Relaxed point defects in Ti3SiN (Cmcm)

Each is one defect in a periodic cell, named by the atoms that it adds and removes. Nearby atoms may have rearranged, and its site needn't be the most stable one. Unless it was free, the lattice is the bulk crystal's, which may come from another functional.

One interstitial Pd atom (N16PdSi16Ti48), relaxed in r2SCAN with the lattice free:
81
Lattice="-6.2604 0.0321 -8.0929 -6.2604 0.0322 8.0929 6.2068 10.4762 0" pbc="T T T"
Ti -1.607 5.776 -6.066
Si -3.159 7.835 -6.077
Ti -6.219 0.478 -6.013
Si -4.711 2.564 -6.046
Si -0.044 7.828 -6.032
Ti -6.26 3.947 -4.39
Ti -3.199 3.953 -4.434
Ti -1.606 9.12 -4.405
Ti 1.539 9.078 -4.426
N -4.751 5.353 -4.108
N -1.613 5.244 -4.045
N -3.16 10.486 -4.027
N -0.042 10.453 -4.01
Ti -0.036 6.585 -3.658
Ti -3.165 6.676 -3.693
Ti -4.673 1.272 -3.642
Ti -7.809 1.362 -3.632
Pd -2.245 2.169 -2.021
Si -6.359 2.704 -2.021
Si -4.119 3.169 -2.021
Ti -7.847 4.816 -2.021
Ti -1.648 4.821 -2.021
Ti -4.879 5.31 -2.021
Si -4.751 7.943 -2.021
Si -1.606 7.881 -2.021
Si 1.533 7.859 -2.021
Ti -3.162 9.946 -2.021
Ti -0.031 9.888 -2.021
Ti 3.107 9.889 -2.021
Ti -4.673 1.272 -0.4
Ti -10.921 1.379 -0.376
Ti -7.809 1.362 -0.409
Ti -0.036 6.585 -0.384
Ti 3.089 6.576 -0.377
Ti -6.355 6.708 -0.307
Ti -3.165 6.676 -0.349
Ti -1.447 1.211 -0.057
N -1.613 5.244 0.003
N 1.521 5.21 -0.004
N -7.867 5.29 0.014
N 3.104 10.417 0.037
N -6.247 10.461 0.037
N -3.16 10.486 -0.015
N -0.042 10.453 -0.032
N -4.751 5.353 0.066
Ti -6.26 3.947 0.348
Ti -9.427 3.932 0.379
Ti -0.046 3.86 0.393
Ti -3.199 3.953 0.392
Ti 4.663 9.035 0.386
Ti -4.725 9.141 0.412
Ti -1.606 9.12 0.363
Ti 1.539 9.078 0.384
Ti -9.396 0.526 2
Ti -6.219 0.478 1.971
Si -7.831 2.616 1.954
Si -4.711 2.564 2.004
Ti -1.607 5.776 2.024
Ti 1.524 5.797 1.993
Si -3.159 7.835 2.035
Si -0.044 7.828 1.99
Ti -3.136 0.493 2.051
Si -1.57 2.584 2.097
Ti -4.737 5.829 2.058
Ti 1.536 9.109 3.639
Ti -6.307 3.892 3.658
Ti -3.166 3.899 3.672
Ti -1.597 9.067 3.665
N -1.607 5.258 4.037
N -3.157 10.45 4.014
N 0.013 10.429 4.014
Ti -7.707 1.243 4.108
N -4.74 5.242 4.055
Ti -4.661 1.347 4.427
Ti -3.171 6.609 4.428
Ti -0.095 6.675 4.358
Si -6.201 2.652 6.072
Si -3.129 2.691 6.072
Ti -4.74 4.733 6.072
Si -1.604 7.9 6.072
Ti -0.034 9.964 6.072
